Relaxed structures: amorphous SiO2/HfO2 with an oxide layer of 75% Nb and 25% V

Each slab has the added oxide between SiO2 below and HfO2 above. Learned potentials melted, quenched and relaxed it. DFT then relaxed only its middle, for up to 12 steps.

A slab (Hf24Nb6O116Si24V2), relaxed in r2SCAN:
172
Lattice="10.5 0 0 0 10.5 0 0 0 30" pbc="T T F"
O 1.002 2.716 5.388
O 2.278 7.878 5.41
O 2.104 0.169 5.451
O 9.487 4.816 5.506
O 1.642 5.239 5.517
O 3.65 2.209 5.654
O 10.461 9.365 5.713
Si 0.465 4.179 5.931
Si 2.14 1.703 6.003
Si 1.547 9.244 5.992
O 4.192 6.049 6.096
Si 2.596 6.413 6.115
O 9.032 7.354 6.096
O 7.857 9.764 6.059
O 6.905 5.936 6.154
O 5.622 3.816 6.253
O 6.033 1.217 6.425
Si 8.516 5.862 6.367
Si 9.152 8.893 6.525
Si 4.952 2.414 6.601
Si 5.515 5.344 6.768
Si 6.982 0.121 7.127
O 0.287 3.91 7.521
O 2.01 1.713 7.639
O 1.738 9.137 7.596
O 2.138 6.531 7.67
O 8.753 5.523 7.931
O 6.092 9.52 7.957
O 8.085 0.843 8.111
O 4.447 2.524 8.152
O 9.304 9.105 8.16
O 5.449 5.414 8.404
O 3.814 0.083 8.519
Si 2.284 7.912 8.492
Si 9.769 4.477 8.621
Si 3.244 1.565 8.681
O 3.886 8.082 8.741
Si 4.805 9.402 8.928
Si 8.853 10.321 9.138
O 8.917 3.213 9.181
O 1.562 8.111 9.909
Si 5.449 4.952 9.967
O 10.378 5.238 9.959
O 9.982 0.506 10.074
O 2.63 1.735 10.115
O 7.861 9.68 10.228
O 6.853 4.268 10.312
O 4.147 4.096 10.453
O 5.289 9.348 10.458
Si 8.122 3.317 10.585
O 5.46 6.238 10.985
O 7.465 1.944 11.11
O 1.541 3.881 11.24
Si 6.682 9.382 11.247
Si 1.72 8.741 11.391
Si 0.118 4.642 11.505
Si 2.455 1.159 11.614
O 2.739 10.041 11.555
Si 10.243 0.279 11.686
Si 3.091 3.808 11.678
O 9.229 3.77 11.691
O 7.112 7.976 11.939
O 0.262 9.251 11.873
O 0.931 1.284 12.114
O 2.212 7.491 12.243
O 3.333 2.319 12.372
O 6.504 10.446 12.439
V 6.073 6.738 12.549
Si 7.526 1.202 12.55
O 9.015 0.574 12.671
O 3.295 4.992 12.758
O 0.319 5.442 12.911
Si 3.047 6.521 13.183
O 4.53 7.198 13.188
O 6.907 5.455 13.271
O 7.063 2.093 13.781
O 10.374 3.273 14.546
O 6.626 7.638 14.482
O 2.33 6.524 14.645
Hf 0.458 5.188 14.966
O 5.05 5.227 15.12
O 8.977 5.826 15.186
Nb 7.169 5.707 15.303
O 3.979 8.695 15.258
O 4.621 2.018 15.422
O 1.291 9.294 15.353
Hf 6.759 1.955 15.693
O 2.438 4.102 15.664
Nb 5.732 8.652 15.82
O 1.52 1.436 15.943
O 8.705 1.401 15.867
O 6.36 10.384 16.037
Nb 10.284 2.298 16.107
O 7.109 3.961 16.051
Nb 2.257 8.104 16.081
V 3.832 5 16.223
O 0.718 6.821 16.488
Nb 3.197 2.05 16.573
O 0.061 4.102 16.831
O 6.615 6.977 16.791
O 3.697 6.432 17.061
O 4.392 3.708 17.368
O 3.994 0.682 17.599
O 4.976 8.772 17.678
O 6.804 1.786 18.142
O 2.082 8.475 18.108
O 9.746 2.16 18.249
O 2.105 2.529 18.356
Hf 0.567 7.005 18.474
O 7.12 9.109 18.637
Nb 5.633 0.032 18.674
O 1.771 5.337 18.655
O 6.579 5.292 18.797
Hf 5.97 7.302 18.752
Hf 5.694 3.394 18.925
Hf 0.369 3.761 18.866
O 9.658 5.575 18.908
O 9.796 8.249 19.219
O 4.84 1.648 19.679
O 4.241 7.027 19.814
Hf 8.491 1.83 19.921
Hf 2.858 8.866 19.988
O 4.682 9.634 19.989
Hf 2.932 2.019 20.101
O 4.194 3.929 20.134
Hf 8.142 5.23 20.131
Hf 2.998 5.484 20.171
Hf 8.436 9.188 20.178
O 6.984 0.326 20.435
O 9.566 0.292 20.35
O 9.456 3.583 20.372
O 2.084 0.178 20.469
O 6.987 3.509 20.533
O 1.673 7.213 20.539
O 7.237 7.18 20.479
O 1.667 3.656 20.63
O 2.9 1.931 22.228
O 8.147 1.927 22.216
O 2.903 5.428 22.235
O 8.15 5.434 22.219
O 2.9 8.924 22.228
O 8.148 8.925 22.223
O 0.375 1.929 22.418
O 5.62 1.919 22.416
O 0.376 5.426 22.422
O 5.625 5.422 22.425
O 0.374 8.927 22.416
O 5.623 8.92 22.423
Hf 1.491 0.176 22.708
Hf 6.737 0.172 22.706
Hf 1.493 3.677 22.717
Hf 6.736 3.671 22.7
Hf 1.494 7.177 22.713
Hf 6.742 7.172 22.71
Hf 4.156 1.918 23.813
Hf 9.403 1.926 23.802
Hf 4.159 5.419 23.818
Hf 9.403 5.426 23.805
Hf 4.155 8.918 23.814
Hf 9.406 8.926 23.805
O 0.053 0.176 24.231
O 2.864 0.175 24.18
O 5.307 0.168 24.238
O 8.112 0.182 24.174
O 0.051 3.675 24.238
O 2.864 3.671 24.192
O 5.307 3.666 24.235
O 8.111 3.678 24.168
O 0.053 7.178 24.232
O 2.863 7.178 24.19
O 5.307 7.168 24.241
O 8.113 7.177 24.184

A slab (Hf24Nb6O116Si24V2), relaxed in r2SCAN:
172
Lattice="10.5 0 0 0 10.5 0 0 0 30" pbc="T T F"
O 3.56 4.599 5.239
O 1.228 3.155 5.441
O 6.222 5.467 5.493
O 5.62 2.829 5.565
O 1.014 5.761 5.591
O 0.452 0.403 5.836
O 6.392 0.08 5.95
Si 5.069 4.354 5.885
Si 2.032 4.522 5.89
O 8.871 6.285 5.906
O 6.923 8.059 6.014
O 0.21 8.219 6.096
Si 7.275 6.494 6.248
Si 0.953 1.858 6.402
Si 10.4 6.647 6.393
Si 6.131 1.59 6.517
Si 7.186 9.444 6.829
Si 10.399 9.663 6.769
O 8.786 9.761 6.939
O 2.431 1.623 7.012
O 7.603 1.926 7.076
O 10.278 2.245 7.457
O 4.848 4.446 7.492
O 2.263 4.556 7.502
O 5.017 1.381 7.67
O 8.531 4.134 7.832
O 7.056 6.276 7.839
Si 8.781 2.547 7.964
O 0.083 6.417 8.003
Si 3.51 1.493 8.204
O 0.661 9.747 8.214
O 6.623 9.384 8.364
Si 3.548 4.322 8.461
Si 7.683 5.137 8.77
O 3.064 0.186 9.013
O 3.448 2.837 9.109
O 8.623 2.103 9.495
Si 10.32 6.048 9.546
Si 1.56 10.265 9.466
O 6.572 4.416 9.674
O 3.629 5.364 9.663
O 8.756 5.75 9.784
Si 6.566 9.372 9.987
O 0.818 1.043 10.148
O 0.643 4.747 10.088
O 7.451 8.112 10.547
O 7.052 0.314 10.598
O 0.073 7.255 10.592
O 5.069 9.09 10.571
O 1.813 9.175 10.623
Si 8.013 1.589 10.899
Si 6.549 4.299 11.295
Si 3.806 5.294 11.277
O 7.267 2.866 11.632
Si 0.367 1.341 11.69
O 4.995 4.284 11.724
Si 0.943 4.438 11.673
O 4.054 6.829 11.653
O 9.261 1.091 11.811
O 7.15 5.679 11.929
Si 4.658 8.289 11.934
O 0.621 2.903 12.038
O 2.496 4.701 11.975
Si 7.38 7.302 11.977
Si 10.355 7.12 12.206
Si 1.878 9.318 12.244
O 1.234 0.285 12.598
O 0.108 5.539 12.556
O 8.841 7.519 12.667
O 6.086 8.01 12.73
O 3.454 9.125 12.674
O 0.943 8.13 12.873
O 3.793 5.932 14.459
O 10.112 1.772 14.906
O 2.149 9.747 15.281
Nb 3.658 6.208 16.128
O 4.381 8.252 16.122
O 7.407 8.132 16.273
O 8.087 1.081 16.453
V 2.839 9.06 16.521
Nb 10.331 1.749 16.604
O 1.778 1.91 16.675
O 4.726 1.897 16.73
O 10.028 8.141 16.732
O 3.063 4.444 16.838
O 2.15 7.41 16.89
Hf 8.464 9.566 17.042
O 5.306 6.002 17.051
Nb 6.601 2.012 17.203
O 6.809 3.809 17.205
O 0.37 5.579 17.152
Nb 3.179 2.749 17.481
Hf 5.943 7.892 17.512
O 9.789 3.233 17.613
O 10.196 0.1 17.704
V 0.338 7.127 17.76
O 6.547 9.999 17.829
O 3.105 10.21 17.771
O 7.011 6.801 18.941
O 6.79 1.973 19.02
Hf 10.272 4.556 19.021
Hf 6.43 4.827 19.003
O 9.641 6.665 19.019
O 1.799 3.292 19.075
O 4.382 3.277 19.064
O 8.573 9.083 19.082
O 4.614 8.471 19.169
O 1.121 8.561 19.172
O 1.536 0.589 19.537
O 1.477 5.874 19.484
O 8.316 4.381 19.606
O 4.748 5.796 19.64
O 4.861 0.487 19.734
Nb 3.242 9.964 19.758
Nb 10.275 10.127 19.813
Hf 6.917 10.345 19.806
O 8.711 0.907 19.898
Hf 3.088 4.777 19.978
O 10.221 3.26 20.717
Hf 8.36 7.32 20.666
Hf 1.444 2.152 20.933
Hf 4.88 2.225 20.928
Hf 8.178 2.674 20.882
O 6.322 3.651 20.86
Hf 1.218 7.354 20.919
Hf 5.037 7.38 20.91
O 6.702 8.73 20.96
O 3.004 8.695 21.09
O 10.016 8.708 21.088
O 0.016 0.718 21.43
O 3.146 0.868 21.366
O 6.655 1.139 21.444
O 3.129 3.396 21.38
O 3.088 6.227 21.437
O 6.712 6.241 21.411
O 10.079 6.182 21.426
O 4.896 2.123 23.047
O 1.409 7.369 23.043
O 4.903 7.372 23.043
O 8.395 7.373 23.05
O 1.393 2.119 23.05
O 8.387 2.126 23.051
O 1.401 4.841 23.243
O 4.902 4.844 23.245
O 1.398 10.093 23.239
O 4.902 10.097 23.238
O 8.4 10.096 23.241
O 8.401 4.847 23.253
Hf 3.15 0.711 23.528
Hf 6.65 0.715 23.53
Hf 10.149 0.709 23.532
Hf 3.153 5.96 23.529
Hf 6.65 5.963 23.535
Hf 10.154 5.957 23.533
Hf 1.399 3.373 24.635
Hf 4.898 3.373 24.635
Hf 8.397 3.374 24.64
Hf 1.404 8.622 24.628
Hf 4.902 8.625 24.628
Hf 8.401 8.626 24.633
O 3.148 2.079 25.002
O 6.643 2.081 25.008
O 10.143 2.077 25.006
O 3.157 7.33 25.001
O 6.647 7.332 25.007
O 10.158 7.328 25
O 3.147 4.523 25.061
O 6.648 4.524 25.065
O 10.153 4.519 25.065
O 3.151 9.772 25.053
O 6.653 9.775 25.055
O 10.151 9.768 25.058

A slab (Hf24Nb6O116Si24V2), relaxed in r2SCAN:
172
Lattice="10.5 0 0 0 10.5 0 0 0 30" pbc="T T F"
O 8.038 7.598 5.306
O 9.515 9.741 5.329
O 1.297 8.131 5.392
O 1.614 5.299 5.509
O 1.598 0.231 5.556
O 8.597 4.931 5.692
O 2.584 2.646 5.806
O 6.602 9.758 5.785
Si 8.099 9.102 5.936
Si 0.568 9.525 5.889
Si 1.216 6.733 6.233
O 4.185 0.449 6.267
O 0.085 3.268 6.304
Si 1.607 3.85 6.314
Si 8.619 6.443 6.27
Si 2.69 1.112 6.389
O 10.165 6.702 6.672
Si 9.147 3.828 6.768
O 7.977 2.748 6.934
Si 5.559 10.349 6.925
O 8.351 9.051 7.548
O 0.426 9.484 7.516
O 7.773 6.522 7.643
O 2.138 6.81 7.568
O 6.371 1.012 7.672
O 2.039 4.202 7.832
O 2.243 1.185 7.958
O 9.152 0.88 8.134
Si 7.746 1.691 8.129
O 5.19 9.317 8.157
O 9.245 4.48 8.276
Si 9.56 9.828 8.304
Si 2.451 5.575 8.58
Si 8.066 5.465 8.824
O 4.051 5.562 8.826
O 6.657 4.666 8.903
Si 2.504 0.913 9.526
O 4.115 0.735 9.716
O 7.506 2.037 9.707
Si 5.255 4.947 9.704
Si 4.948 9.816 9.669
O 1.629 5.582 9.929
O 9.671 9.504 9.88
O 8.571 6.196 10.169
O 1.919 10.055 10.201
O 1.819 2.157 10.322
O 6.368 10.16 10.336
O 4.704 3.553 10.354
O 4.117 8.656 10.407
Si 7.045 1.019 10.9
O 5.534 5.95 10.963
Si 2.69 8.953 11.155
O 1.791 7.66 11.304
Si 1.68 6.002 11.485
Si 9.329 9.671 11.464
O 8.32 0.428 11.697
Si 8.982 6.651 11.678
O 6.007 1.826 11.845
Si 1.828 2.712 11.835
Si 4.818 2.914 11.844
O 8.737 8.222 11.903
O 1.26 4.239 11.978
O 0.045 6.165 12.011
O 3.179 5.749 12.188
O 3.346 2.454 12.351
Si 4.78 5.729 12.392
O 0.07 10.023 12.451
O 3.114 9.514 12.599
O 0.617 2.083 12.757
O 5.288 4.165 12.833
O 8.343 5.639 12.757
Nb 9.861 4.318 13.087
O 8.426 3.109 13.318
O 5.256 6.731 13.537
Si 0.44 0.65 13.574
O 1.763 0.407 14.395
O 5.476 1.866 14.426
Hf 6.803 3.215 14.502
Nb 3.332 9.735 14.498
O 9.759 0.801 14.667
O 10.372 4.659 14.665
O 5.175 9.53 14.685
O 2.668 8.275 15.336
Nb 5.801 6.62 15.398
O 6.176 4.812 15.497
Hf 5.872 0.551 15.944
O 7.592 2.011 15.947
O 7.715 10.075 15.863
O 7.407 7.354 15.969
O 3.668 0.501 16.11
V 9 0.887 16.233
O 4.495 7.016 16.526
O 1.81 2.728 17.027
O 9.837 2.034 17.133
V 2.74 7.946 17.221
O 5.277 2.067 17.327
Hf 7.834 8.629 17.404
Nb 3.228 1.752 17.525
O 1.851 6.635 17.546
O 1.658 9.222 17.536
O 5.89 9.639 17.495
O 9.388 10.067 17.588
O 9.143 7.423 18.594
O 3.818 8.296 18.73
Hf 0.421 2.751 18.756
O 3.745 3.239 18.77
O 1.763 1.011 18.85
O 4.203 0.636 19.074
O 6.544 4.056 19.086
O 1.488 4.471 19.091
O 6.717 8.06 19.074
O 9.477 4.152 19.221
Hf 0.401 9.793 19.183
O 6.697 0.784 19.287
Nb 5.603 2.511 19.318
Hf 0.229 6.076 19.397
Nb 5.433 9.53 19.432
O 1.094 7.907 19.658
O 9.859 1.307 19.783
O 3.993 6.021 20.399
O 9.278 9.417 20.43
Hf 2.979 4.33 20.51
Hf 7.955 4.479 20.548
Hf 8.114 7.701 20.544
Hf 2.941 7.666 20.571
Hf 8.195 0.68 20.652
Hf 2.921 0.905 20.667
O 4.473 2.567 20.915
O 9.366 6.106 20.852
O 4.171 9.427 20.896
O 1.703 2.571 20.992
O 7.225 2.565 21.028
O 1.556 9.914 20.978
O 1.575 5.97 21.08
O 6.866 6.089 21.065
O 6.801 9.536 21.057
O 2.797 0.826 22.705
O 8.047 0.825 22.709
O 2.795 4.325 22.707
O 8.047 4.325 22.711
O 2.797 7.825 22.704
O 8.049 7.824 22.709
O 0.269 0.825 22.898
O 5.519 0.825 22.901
O 0.267 4.326 22.902
O 5.517 4.323 22.901
O 0.268 7.826 22.901
O 5.521 7.824 22.9
Hf 1.383 2.576 23.188
Hf 6.635 2.575 23.194
Hf 1.382 6.077 23.188
Hf 6.634 6.073 23.192
Hf 1.384 9.575 23.186
Hf 6.635 9.575 23.191
Hf 4.047 0.823 24.291
Hf 9.3 0.824 24.292
Hf 4.046 4.323 24.292
Hf 9.297 4.324 24.295
Hf 4.047 7.824 24.288
Hf 9.298 7.825 24.294
O 2.752 2.577 24.663
O 5.194 2.574 24.718
O 8.004 2.577 24.669
O 10.445 2.573 24.715
O 2.751 6.079 24.662
O 5.192 6.073 24.714
O 8.002 6.076 24.667
O 10.444 6.075 24.716
O 2.753 9.578 24.661
O 5.194 9.573 24.714
O 8.003 9.578 24.666
O 10.446 9.575 24.714

A slab (Hf24Nb6O116Si24V2), relaxed in r2SCAN:
172
Lattice="10.5 0 0 0 10.5 0 0 0 30" pbc="T T F"
O 3.55 8.438 5.31
O 6.117 7.909 5.372
O 8.722 7.001 5.543
O 0.806 8.001 5.505
O 2.307 5.9 5.752
Si 2.321 7.546 5.932
O 5.354 0.035 5.969
O 6.654 5.325 6.013
Si 4.986 8.916 5.997
Si 7.18 6.887 6.102
O 6.625 2.439 6.374
Si 10.06 7.42 6.409
O 7.717 10.283 6.838
Si 6.469 0.862 6.894
O 0.992 3.598 6.945
Si 6.401 3.985 6.955
Si 1.484 5.181 7
O 0.138 6.085 7.17
O 4.889 4.062 7.525
O 2.421 7.739 7.547
O 9.618 8.591 7.461
O 7.299 7.582 7.588
O 4.834 8.659 7.603
Si 8.091 9.01 7.825
O 7.447 4.266 8.154
O 2.571 5.163 8.226
Si 1.266 2.675 8.28
O 0.709 1.144 8.393
Si 3.432 8.661 8.397
O 2.777 10.134 8.39
O 6.251 1.048 8.519
O 2.889 2.609 8.471
Si 3.678 4.028 8.591
Si 1.507 0.055 9.28
O 7.756 9.561 9.331
O 0.723 3.518 9.536
O 0.669 9.211 9.638
Si 7.797 4.41 9.673
Si 6.735 0.232 9.843
O 8.386 5.878 9.946
O 3.617 8.027 9.882
O 4.152 4.302 10.105
O 8.841 3.256 10.235
O 5.437 10.195 10.639
O 1.913 0.719 10.709
O 6.625 3.85 10.691
O 7.428 1.195 10.969
Si 0.66 3.676 11.134
Si 0.402 8.732 11.172
Si 7.691 2.736 11.295
Si 9.238 6.145 11.301
O 9.723 7.657 11.27
O 10.403 5.059 11.492
Si 3.33 7.733 11.459
Si 3.614 4.554 11.617
O 2.123 3.993 11.713
O 1.76 8.049 11.754
O 0.209 2.3 11.912
O 3.681 6.184 11.861
O 10.405 10.076 11.945
Si 0.943 0.846 12.039
Si 5.206 10.058 12.248
O 4.197 8.778 12.386
O 8.245 5.864 12.541
O 7.958 3.149 12.83
O 4.343 3.621 12.757
O 4.698 0.954 12.94
O 6.65 9.683 12.925
O 1.804 0.577 13.338
Si 8.19 4.606 13.533
Si 4.336 2.332 13.772
O 9.574 4.439 14.411
O 6.963 4.962 14.515
Nb 7.345 9.589 14.707
O 3.114 2.119 14.828
O 5.554 2.715 14.813
O 8.111 7.896 14.853
O 7.506 1.083 15
O 10.473 0.811 15.212
Nb 1.853 0.682 15.305
O 5.72 9.423 15.492
O 4.513 6.34 15.6
O 2.726 9.522 15.612
V 6.75 2.271 15.984
Nb 6.19 5.681 16.091
V 9.486 4.327 16.168
Hf 4.219 8.286 16.179
O 8.663 9.748 16.288
O 8.588 2.825 16.488
O 8.6 5.737 16.562
Nb 8.904 7.856 16.801
O 0.435 4.335 16.936
O 6.587 7.313 16.924
O 0.184 7.853 16.989
O 6.049 1.341 17.129
O 6.25 4.13 17.078
Hf 9.723 0.875 17.155
O 1.381 0.999 17.168
O 4.327 8.264 18.029
O 8.289 8.342 18.496
O 8.142 0.489 18.599
O 10.4 9.935 18.615
O 10.219 2.345 18.681
O 5.076 5.886 18.843
O 2.272 6.17 18.858
O 5.129 2.749 19.03
O 2.277 2.756 19.036
O 10.323 6.202 18.968
Hf 6.238 7.707 19.038
O 7.52 2.87 19.078
Hf 1.039 4.487 19.127
O 7.495 5.94 19.071
Hf 1.067 7.95 19.111
O 2.394 9.7 19.104
O 5.864 9.775 19.211
Hf 1.249 0.931 19.325
Nb 6.357 1.134 19.261
Nb 6.27 4.403 19.464
Hf 8.906 9.723 20.213
Hf 9.034 2.565 20.418
Hf 3.641 6.176 20.395
Hf 8.955 6.264 20.438
Hf 3.908 9.579 20.434
Hf 3.674 2.704 20.491
O 10.09 4.305 20.521
O 10.167 8.115 20.538
O 4.875 0.951 20.623
O 4.904 7.806 20.632
O 10.158 0.847 20.731
O 4.907 4.441 20.834
O 2.367 7.862 20.835
O 7.59 7.957 20.827
O 7.521 0.955 20.899
O 2.326 4.496 20.854
O 2.44 0.992 20.954
O 7.561 4.439 20.958
O 3.496 2.693 22.557
O 8.745 2.69 22.555
O 3.497 6.182 22.555
O 8.746 6.187 22.555
O 3.5 9.682 22.551
O 8.752 9.684 22.554
O 0.966 2.685 22.746
O 6.217 2.687 22.749
O 0.968 6.184 22.746
O 6.223 9.683 22.743
O 6.218 6.185 22.751
O 0.972 9.685 22.753
Hf 2.083 0.937 23.036
Hf 7.335 0.937 23.031
Hf 2.087 4.436 23.037
Hf 7.336 4.436 23.037
Hf 2.087 7.934 23.033
Hf 7.338 7.934 23.037
Hf 4.749 2.685 24.142
Hf 9.998 2.685 24.14
Hf 4.749 6.183 24.143
Hf 10 6.184 24.14
Hf 4.752 9.683 24.135
Hf 9.999 9.684 24.142
O 3.452 0.938 24.506
O 8.7 0.939 24.508
O 3.453 4.442 24.516
O 8.704 4.442 24.513
O 3.456 7.936 24.505
O 8.706 7.937 24.512
O 0.643 0.937 24.564
O 5.893 0.932 24.556
O 0.647 4.433 24.563
O 5.897 4.432 24.567
O 0.648 7.933 24.563
O 5.898 7.937 24.563

A slab (Hf24Nb6O116Si24V2), relaxed in r2SCAN:
172
Lattice="10.5 0 0 0 10.5 0 0 0 30" pbc="T T F"
O 10.174 3.996 5.323
O 0.719 6.55 5.391
O 10.313 9.225 5.483
O 7.575 3.194 5.625
O 9.475 1.37 5.714
O 2.319 4.42 5.701
O 6.128 1.006 5.801
Si 9.132 2.937 6.031
O 4.923 3.544 5.975
Si 0.816 5 5.955
Si 0.765 8.012 6.094
O 4.152 6.164 6.243
O 2.261 8.677 6.154
Si 6.217 2.586 6.302
Si 10.264 0.127 6.368
O 5.412 8.695 6.377
Si 3.755 4.588 6.474
O 3.888 0.28 6.554
O 1.303 0.606 6.584
Si 5.433 10.312 6.695
Si 2.505 10.096 6.957
Si 4.936 7.294 7.12
O 9.269 3.171 7.635
O 0.504 5.069 7.553
O 6.242 6.45 7.567
O 0.287 7.834 7.639
O 9.679 10.195 7.831
O 6.409 2.52 7.927
O 3.454 4.271 8.038
O 8.171 8.088 7.988
O 6.099 10.469 8.178
Si 9.75 4.507 8.42
O 4.032 7.667 8.424
Si 9.619 8.668 8.388
O 8.523 5.543 8.547
O 2.544 9.824 8.549
Si 7.463 6.754 8.56
Si 6.594 1.3 8.988
Si 3.165 8.607 9.422
Si 3.497 4.038 9.631
O 10.333 3.959 9.812
O 7.89 1.284 9.915
O 2.93 2.505 9.922
O 6.87 7.141 9.976
O 9.873 8.541 9.974
O 2.026 7.687 10.069
O 5.415 1.373 10.154
O 5.01 4.152 10.201
O 2.668 5.207 10.367
O 3.855 9.554 10.556
Nb 3.739 0.966 10.754
O 10.016 1.666 11.208
Si 10.371 3.223 11.247
Si 2.215 6.524 11.175
Si 8.528 1.025 11.428
Si 7.095 6.79 11.535
O 6.992 5.175 11.639
Si 9.487 8.624 11.565
Si 5.605 4.341 11.716
O 8.581 9.952 11.676
O 0.837 6.153 11.969
O 8.548 7.344 11.96
O 1.264 3.532 12.106
O 9.504 4.189 12.269
O 3.163 7.196 12.303
O 5.841 7.475 12.27
O 5.747 2.91 12.38
O 3.478 1.162 12.503
O 4.574 5.172 12.617
O 0.237 8.647 12.582
O 7.879 1.695 12.721
Si 0.431 4.767 12.827
Si 4.575 6.756 13.009
Si 6.647 2.317 13.624
Nb 0.505 7.354 14.089
O 5.737 1.054 14.162
V 3.979 0.967 14.347
O 0.541 5.358 14.284
O 4.708 6.954 14.548
O 6.936 3.402 14.733
O 3.579 10.011 14.783
O 9.454 7.54 14.939
O 1.787 7.546 15.308
O 3.281 2.105 15.398
O 3.293 4.905 15.983
O 9.658 0.097 16.113
Hf 5.143 5.812 16.123
O 7.501 8.804 16.132
O 7.169 6.216 16.207
O 8.887 4.118 16.428
O 7.22 1.584 16.589
V 7.404 3.341 16.724
Nb 8.509 7.318 16.754
Hf 1.964 6.159 17.007
Nb 8.179 10.422 16.972
Hf 2.645 3.103 17.127
O 5.795 4.121 17.153
O 0.985 4.34 17.22
O 10.458 6.792 17.203
O 4.563 7.103 17.396
O 1.373 1.696 17.789
O 8.768 8.65 18.247
O 4.058 2.417 18.388
O 7.896 3.286 18.42
Hf 9.776 4.446 18.4
O 3.117 4.873 18.499
O 8.564 6.164 18.62
O 2.127 7.29 18.606
O 6.285 9.827 18.597
O 8.728 0.622 18.712
O 3.75 9.724 18.876
Hf 5.012 8.173 19.032
O 0.669 9.559 19.061
Nb 0.316 1.015 19.19
Hf 10.494 7.629 19.215
Nb 4.818 4.185 19.305
Hf 5.079 0.88 19.428
O 10.065 2.786 19.503
O 5.901 5.718 19.468
O 0.513 5.562 19.689
O 5.966 2.87 19.959
Hf 7.88 9.658 20.209
O 6.583 8.031 20.35
Hf 8.063 2.389 20.366
Hf 2.364 6.122 20.394
Hf 2.389 9.542 20.432
O 1.49 0.896 20.547
Hf 7.633 6.236 20.456
O 6.735 0.731 20.641
O 3.842 7.723 20.678
O 8.53 4.396 20.752
O 9.075 7.793 20.776
O 3.97 0.55 20.933
O 9.276 0.726 20.932
O 3.837 4.545 20.863
O 1.273 7.807 20.871
O 2.663 2.565 22.521
O 7.914 2.567 22.526
O 2.655 6.051 22.524
O 7.905 6.051 22.526
O 2.662 9.555 22.523
O 7.914 9.554 22.524
O 5.189 2.56 22.718
O 10.438 2.556 22.716
O 5.181 6.059 22.725
O 10.431 6.053 22.72
O 5.184 9.556 22.719
O 10.438 9.551 22.712
Hf 4.073 0.809 23.007
Hf 9.324 0.803 23.006
Hf 4.067 4.307 23.011
Hf 9.314 4.303 23.011
Hf 4.067 7.806 23.011
Hf 9.319 7.802 23.008
Hf 1.405 2.556 24.103
Hf 6.656 2.559 24.108
Hf 1.4 6.051 24.107
Hf 6.651 6.056 24.111
Hf 1.404 9.552 24.103
Hf 6.654 9.556 24.105
O 0.257 0.801 24.531
O 2.696 0.808 24.472
O 5.507 0.807 24.534
O 7.947 0.808 24.472
O 0.25 4.303 24.537
O 2.691 4.305 24.482
O 5.5 4.307 24.54
O 7.941 4.307 24.487
O 0.253 7.804 24.536
O 2.692 7.804 24.478
O 5.503 7.811 24.541
O 7.944 7.804 24.477
